Relaxed structures from a DFT study of gaseous SiI3; name: triiodosilyl radical

They can include metastable forms and fragments. An ion may have rearranged or come apart. Learned potentials proposed many of the starting structures.

The neutral form of SiI3 (3 I and 1 Si atoms, doublet), relaxed in ωB97X-D3(BJ):
4
pbc="F F F"
Si -0.159 -0.563 -0.035
I -1.742 0.611 1.359
I -0.148 0.388 -2.254
I 2.049 -0.436 0.929

The cation of SiI3 (3 I and 1 Si atoms, charge +1, singlet), relaxed in ωB97X-D3(BJ):
4
pbc="F F F"
Si 0 0 0
I -1.715 0.822 1.32
I -0.25 -0.088 -2.3
I 1.964 -0.735 0.98

The anion of SiI3 (3 I and 1 Si atoms, charge -1, singlet), relaxed in ωB97X-D3(BJ):
4
pbc="F F F"
Si -0.48 -0.812 0.107
I -1.324 1.317 1.257
I -0.159 0.173 -2.238
I 1.962 -0.678 0.874
